Relaxed structures from a DFT study of interstitial H in TiO2 (P42/mnm)

They can include metastable forms, forms that only their symmetry keeps from distorting, and reference structures, such as a clean host or a free molecule. Many lattices were held, and may come from another functional. Learned potentials proposed many of the starting structures, and made any amorphous part.

A supercell with the defect (1 H, 96 O and 48 Ti atoms, charge +1), relaxed in r2SCAN:
145
Lattice="0 9.1924 8.8595 9.1924 0 -8.8595 0 9.1924 -8.8595" pbc="T T T"
O 7.787 7.795 -14.771
O 8.297 5.497 -13.285
Ti 6.905 6.955 -13.274
O 5.497 8.298 -13.286
O 8.297 10.089 -13.29
Ti 6.893 11.447 -13.292
Ti 9.155 4.598 -11.83
O 7.797 7.795 -11.804
Ti 4.563 9.219 -11.804
O 6 10.592 -11.812
O 7.795 12.393 -11.82
O 8.294 5.488 -10.334
Ti 6.884 6.872 -10.334
O 5.492 8.286 -10.34
O 3.719 10.117 -10.33
O 8.301 10.094 -10.34
Ti 6.92 11.518 -10.345
O 5.498 12.89 -10.337
O 8.292 14.687 -10.334
O 7.778 3.205 -8.859
O 5.994 5.993 -8.86
O 7.785 7.794 -8.859
O 3.145 7.873 -8.859
Ti 4.697 9.208 -8.86
Ti 9.172 9.179 -8.86
H 2.121 9.648 -8.86
O 1.509 10.415 -8.86
O 6.018 10.594 -8.86
O 7.803 12.393 -8.859
O 5.989 15.179 -8.86
O 8.293 0.916 -7.385
Ti 6.855 2.332 -7.384
O 5.481 3.705 -7.388
O 3.696 5.518 -7.386
O 8.294 5.488 -7.385
Ti 2.279 6.93 -7.383
Ti 6.885 6.872 -7.386
O 0.866 8.285 -7.39
O 5.492 8.286 -7.379
O 3.719 10.118 -7.389
O 8.3 10.094 -7.38
Ti 6.916 11.516 -7.373
O 5.497 12.889 -7.382
O 8.292 14.687 -7.385
Ti 6.889 16.052 -7.353
Ti 2.361 11.592 -7.308
O 5.99 1.398 -5.911
O 3.193 3.2 -5.911
O 7.788 3.198 -5.91
Ti 4.6 4.603 -5.903
Ti 9.154 4.596 -5.89
O 1.396 5.997 -5.908
O 5.999 5.999 -5.905
O 3.186 7.807 -5.906
O 7.797 7.795 -5.915
Ti 0.049 9.206 -5.912
Ti 4.56 9.215 -5.915
O 1.416 10.596 -5.911
O 5.999 10.591 -5.907
O 3.211 12.399 -5.882
O 7.794 12.393 -5.899
Ti 4.645 13.807 -5.896
O 6.002 15.185 -5.894
O 5.495 3.7 -4.437
O 3.701 5.498 -4.43
O 8.298 5.497 -4.435
Ti 2.291 6.87 -4.425
Ti 6.905 6.955 -4.445
O 0.897 8.293 -4.431
O 5.496 8.298 -4.432
O 3.695 10.094 -4.425
O 8.297 10.089 -4.429
Ti 6.892 11.447 -4.427
Ti 2.28 11.486 -4.383
O 0.896 12.884 -4.431
O 5.495 12.892 -4.422
O 3.701 14.691 -4.43
Ti 2.292 16.064 -4.434
O 3.212 3.207 -2.977
Ti 4.646 4.614 -2.964
O 1.399 5.983 -2.95
O 6.002 5.993 -2.966
O 3.192 7.791 -2.955
Ti 4.587 9.178 -2.951
O 7.788 12.39 -2.95
Ti 0.004 13.79 -2.951
Ti 4.6 13.795 -2.957
O 1.396 15.19 -2.952
O 5.999 15.191 -2.955
O 3.186 17 -2.954
O 7.787 7.795 -2.948
Ti 0.001 9.184 -2.947
O 1.401 10.586 -2.949
O 5.99 10.59 -2.949
O 3.193 12.392 -2.948
Ti 2.36 2.4 -1.551
O 0.899 3.662 -1.461
O 3.701 5.491 -1.484
Ti 2.297 6.887 -1.476
Ti 6.888 6.86 -1.507
O 0.896 8.288 -1.475
O 5.492 8.28 -1.48
O 3.696 10.085 -1.473
O 8.293 10.109 -1.475
Ti 2.309 11.475 -1.461
Ti 6.857 11.526 -1.476
O 0.901 12.887 -1.479
O 5.482 12.897 -1.472
O 3.696 14.711 -1.474
Ti 2.282 16.125 -1.478
O 0.866 17.478 -1.469
O 3.179 3.207 0
Ti 0.004 4.584 0
Ti 4.601 4.623 0
O 1.399 5.982 0
O 3.197 7.782 0
O 7.76 7.775 0
Ti 4.61 9.169 0
Ti 8.998 9.165 0
O 1.401 10.591 0
O 5.995 10.584 0
O 3.194 12.394 0
Ti 0.035 13.79 0
Ti 4.547 13.825 0
O 1.41 15.186 0
O 0.899 3.663 1.462
O 3.701 5.491 1.484
Ti 2.295 6.885 1.476
O 0.896 8.289 1.475
O 5.492 8.281 1.48
O 3.696 10.086 1.473
Ti 2.31 11.475 1.461
O 0.901 12.887 1.479
Ti 0.001 9.185 2.946
O 1.401 10.586 2.949
O 1.399 5.984 2.95
O 3.193 7.791 2.954
Ti 4.586 9.176 2.951
Ti 0.003 13.787 2.951
O 0.897 8.293 4.431
O 3.695 10.095 4.424
Ti 2.279 11.486 4.383
O 0.896 12.884 4.431
Ti 0.049 9.206 5.911
O 1.416 10.596 5.911

A supercell with the defect (1 H, 216 O and 108 Ti atoms, charge +1), relaxed in r2SCAN:
325
Lattice="0 -13.7886 -8.8595 0 -13.7886 8.8595 -13.7886 -9.1924 0" pbc="T T T"
O -12.89 -23.915 -7.399
O -10.087 -22.08 -7.381
Ti -11.492 -20.683 -7.383
O -8.293 -19.285 -7.381
O -5.493 -17.487 -7.385
Ti -6.889 -16.094 -7.383
Ti -2.321 -16.051 -7.377
O -3.703 -14.688 -7.385
O -0.893 -12.895 -7.382
O -12.372 -26.175 -5.91
O -10.578 -24.367 -5.882
Ti -9.146 -22.933 -5.9
O -12.388 -21.592 -5.91
O -7.786 -21.576 -5.906
O -10.594 -19.784 -5.906
O -5.994 -19.781 -5.904
Ti -9.187 -18.387 -5.908
Ti -4.598 -18.374 -5.906
O -7.795 -16.986 -5.906
O -3.196 -16.987 -5.909
O -5.997 -15.187 -5.908
O -1.402 -15.186 -5.907
Ti -4.596 -13.789 -5.893
Ti -0.014 -13.776 -5.893
O -3.196 -12.392 -5.908
O -1.399 -10.592 -5.907
O -12.889 -28.475 -4.431
O -10.091 -26.673 -4.426
Ti -11.513 -25.296 -4.387
Ti -6.906 -25.293 -4.421
O -12.891 -23.886 -4.431
O -8.289 -23.875 -4.428
O -10.085 -22.076 -4.43
O -5.495 -22.08 -4.429
Ti -11.496 -20.679 -4.431
Ti -6.884 -20.669 -4.414
Ti -2.284 -20.658 -4.427
O -12.891 -19.285 -4.431
O -8.294 -19.283 -4.428
O -3.699 -19.285 -4.428
O -10.091 -17.482 -4.428
O -5.495 -17.486 -4.43
O -0.895 -17.485 -4.432
Ti -11.487 -16.105 -4.43
Ti -6.905 -16.074 -4.429
Ti -2.281 -16.107 -4.428
O -8.296 -14.685 -4.427
O -3.699 -14.691 -4.431
O -5.494 -12.89 -4.429
O -0.897 -12.893 -4.434
Ti -2.307 -11.483 -4.427
O -3.699 -10.093 -4.432
O -0.899 -8.291 -4.431
O -12.39 -30.774 -2.954
O -10.592 -28.975 -2.954
Ti -9.196 -27.596 -2.955
O -7.794 -26.178 -2.952
O -5.996 -24.38 -2.952
Ti -9.195 -22.981 -2.955
Ti -4.597 -22.975 -2.951
Ti -0.009 -22.978 -2.953
O -12.388 -21.585 -2.954
O -7.792 -21.579 -2.953
O -3.197 -21.582 -2.953
O -10.593 -19.782 -2.954
O -5.995 -19.782 -2.951
Ti -4.59 -18.373 -2.957
O -12.39 -16.984 -2.952
O -7.793 -16.986 -2.954
O -3.196 -16.989 -2.953
O -10.601 -15.174 -2.95
O -5.996 -15.188 -2.952
O -1.4 -15.188 -2.954
Ti -4.587 -13.798 -2.953
O -7.79 -12.386 -2.952
O -3.194 -12.392 -2.954
O -5.994 -10.59 -2.957
O -1.399 -10.591 -2.955
Ti -4.612 -9.204 -2.956
Ti 0 -9.193 -2.955
O -3.2 -7.8 -2.964
O -12.391 -26.181 -2.946
O -10.593 -24.379 -2.949
Ti -13.782 -22.986 -2.944
O -1.399 -19.782 -2.95
Ti -9.193 -18.384 -2.948
Ti -0.011 -18.397 -2.95
Ti -13.743 -13.789 -2.945
Ti -9.218 -13.768 -2.945
O -1.407 -5.995 -2.949
Ti -11.425 -11.384 -1.553
O -12.889 -33.074 -1.477
O -10.091 -31.274 -1.477
Ti -11.491 -29.873 -1.473
O -12.891 -28.476 -1.477
O -8.294 -28.476 -1.477
O -10.09 -26.676 -1.477
O -5.496 -26.676 -1.477
Ti -11.479 -25.286 -1.46
Ti -6.897 -25.275 -1.482
Ti -2.305 -25.274 -1.476
O -12.889 -23.883 -1.476
O -8.294 -23.879 -1.475
O -3.698 -23.882 -1.476
O -10.089 -22.079 -1.476
O -5.495 -22.081 -1.475
O -0.9 -22.082 -1.475
Ti -11.486 -20.684 -1.478
Ti -6.9 -20.673 -1.474
Ti -2.312 -20.701 -1.473
O -12.889 -19.285 -1.479
O -8.298 -19.281 -1.475
O -3.699 -19.288 -1.477
O -10.09 -17.469 -1.475
O -5.493 -17.486 -1.475
O -0.899 -17.485 -1.478
Ti -11.505 -16.065 -1.475
Ti -6.885 -16.099 -1.478
Ti -2.296 -16.078 -1.474
O -12.921 -14.699 -1.468
O -8.295 -14.689 -1.48
O -3.698 -14.691 -1.475
O -10.074 -12.866 -1.469
O -5.491 -12.885 -1.478
O -0.897 -12.891 -1.478
Ti -6.883 -11.479 -1.486
Ti -2.297 -11.491 -1.475
O -8.292 -10.09 -1.476
O -3.699 -10.093 -1.48
O -5.494 -8.291 -1.48
O -0.902 -8.294 -1.474
Ti -6.874 -6.876 -1.474
Ti -2.33 -6.937 -1.509
O -3.703 -5.505 -1.477
O -0.898 -3.682 -1.475
O -12.389 -35.379 0
O -10.592 -33.575 0
Ti -13.783 -32.181 0
Ti -9.199 -32.17 0
O -12.389 -30.775 0
O -7.794 -30.776 0
O -10.592 -28.975 0
O -5.997 -28.976 0
Ti -9.181 -27.575 0
Ti -4.62 -27.558 0
Ti -0.005 -27.574 0
O -12.389 -26.178 0
O -7.793 -26.177 0
O -3.197 -26.181 0
O -10.591 -24.377 0
O -5.996 -24.379 0
O -1.398 -24.382 0
Ti -13.782 -22.976 0
Ti -9.181 -22.972 0
Ti -4.617 -22.99 0
O -12.388 -21.583 0
O -7.794 -21.581 0
O -3.199 -21.586 0
O -10.595 -19.78 0
O -5.996 -19.783 0
O -1.403 -19.785 0
Ti -13.779 -18.39 0
Ti -9.21 -18.367 0
Ti -4.581 -18.391 0
Ti -0.019 -18.395 0
O -12.381 -16.989 -0.001
O -7.793 -16.984 0
O -3.194 -16.988 0
O -5.998 -15.185 0
O -1.399 -15.187 0
O -10.637 -15.119 0
Ti -9.108 -13.785 0
Ti -4.609 -13.782 0
H -11.672 -13.323 0
O -12.285 -12.557 0
O -7.774 -12.388 0
O -3.196 -12.39 0
O -10.602 -10.579 0
O -5.994 -10.587 0
O -1.397 -10.592 0
Ti -9.169 -9.169 0
Ti -4.594 -9.198 0
O -7.789 -7.789 0
O -3.207 -7.806 0
O -5.994 -5.994 0
O -1.44 -6.011 0
Ti -4.562 -4.592 0
Ti -0.198 -4.639 0
O -3.193 -3.203 0
O -1.411 -1.391 0
O -12.889 -33.074 1.477
O -10.091 -31.274 1.477
Ti -11.492 -29.873 1.473
O -12.891 -28.476 1.477
O -8.294 -28.476 1.477
O -10.09 -26.676 1.477
O -5.496 -26.676 1.477
Ti -11.479 -25.286 1.46
Ti -6.898 -25.276 1.481
Ti -2.305 -25.275 1.476
O -12.889 -23.883 1.476
O -8.294 -23.879 1.475
O -3.698 -23.882 1.476
O -10.089 -22.079 1.476
O -5.495 -22.081 1.475
O -0.9 -22.082 1.475
Ti -11.487 -20.684 1.478
Ti -6.9 -20.673 1.474
Ti -2.312 -20.701 1.473
O -12.889 -19.285 1.479
O -8.298 -19.281 1.475
O -3.699 -19.288 1.477
O -10.091 -17.47 1.474
O -5.493 -17.486 1.475
O -0.899 -17.485 1.478
Ti -11.51 -16.069 1.475
Ti -6.885 -16.1 1.478
Ti -2.297 -16.078 1.474
O -12.921 -14.7 1.468
O -8.295 -14.69 1.48
O -3.698 -14.691 1.475
O -10.074 -12.866 1.469
O -5.491 -12.886 1.478
O -0.898 -12.891 1.478
Ti -6.885 -11.481 1.487
Ti -2.298 -11.493 1.474
O -8.292 -10.09 1.476
O -3.699 -10.093 1.48
O -5.494 -8.291 1.48
O -0.902 -8.294 1.473
Ti -6.874 -6.876 1.474
Ti -2.33 -6.938 1.509
O -3.703 -5.505 1.477
O -0.898 -3.682 1.475
Ti -11.424 -11.384 1.553
O -12.391 -26.181 2.946
O -10.593 -24.379 2.949
Ti -13.782 -22.986 2.945
O -1.399 -19.782 2.949
Ti -9.194 -18.383 2.948
Ti -0.011 -18.397 2.95
O -10.601 -15.175 2.95
Ti -13.744 -13.788 2.945
Ti -9.221 -13.772 2.945
O -1.407 -5.995 2.948
O -12.39 -30.773 2.954
O -10.592 -28.975 2.954
Ti -9.196 -27.596 2.955
O -7.794 -26.178 2.952
O -5.996 -24.38 2.952
Ti -9.195 -22.981 2.955
Ti -4.597 -22.975 2.951
Ti -0.01 -22.978 2.953
O -12.388 -21.585 2.954
O -7.792 -21.579 2.952
O -3.196 -21.582 2.953
O -10.593 -19.782 2.954
O -5.995 -19.782 2.95
Ti -4.59 -18.374 2.957
O -12.391 -16.985 2.953
O -7.793 -16.986 2.954
O -3.196 -16.988 2.953
O -5.996 -15.188 2.952
O -1.4 -15.188 2.954
Ti -4.587 -13.798 2.953
O -7.791 -12.386 2.952
O -3.194 -12.392 2.954
O -5.994 -10.59 2.957
O -1.399 -10.591 2.955
Ti -4.613 -9.204 2.956
Ti -0.003 -9.196 2.955
O -3.2 -7.8 2.964
O -12.889 -28.475 4.431
O -10.091 -26.672 4.426
Ti -11.513 -25.296 4.387
Ti -6.905 -25.292 4.421
O -12.891 -23.886 4.432
O -8.289 -23.875 4.428
O -10.085 -22.076 4.43
O -5.495 -22.08 4.429
Ti -11.495 -20.679 4.431
Ti -6.884 -20.669 4.414
Ti -2.283 -20.658 4.427
O -12.891 -19.286 4.431
O -8.294 -19.283 4.428
O -3.699 -19.285 4.428
O -10.091 -17.482 4.428
O -5.495 -17.486 4.43
O -0.895 -17.485 4.432
Ti -11.488 -16.105 4.431
Ti -6.905 -16.074 4.429
Ti -2.281 -16.107 4.428
O -8.297 -14.685 4.427
O -3.699 -14.692 4.431
O -5.494 -12.89 4.429
O -0.897 -12.893 4.434
Ti -2.308 -11.484 4.428
O -3.699 -10.094 4.432
O -0.899 -8.291 4.43
O -12.372 -26.175 5.91
O -10.578 -24.367 5.882
Ti -9.146 -22.933 5.9
O -12.388 -21.592 5.91
O -7.786 -21.576 5.906
O -10.593 -19.784 5.906
O -5.994 -19.781 5.904
Ti -9.186 -18.387 5.908
Ti -4.599 -18.373 5.906
O -7.795 -16.986 5.906
O -3.196 -16.987 5.909
O -5.997 -15.187 5.907
O -1.402 -15.186 5.907
Ti -4.596 -13.79 5.893
Ti -0.014 -13.775 5.893
O -3.196 -12.392 5.908
O -1.4 -10.592 5.907
O -12.89 -23.914 7.399
O -10.086 -22.08 7.38
Ti -11.491 -20.683 7.383
O -8.293 -19.285 7.382
O -5.493 -17.487 7.384
Ti -6.889 -16.093 7.384
Ti -2.32 -16.05 7.377
O -3.703 -14.688 7.385
O -0.894 -12.895 7.382
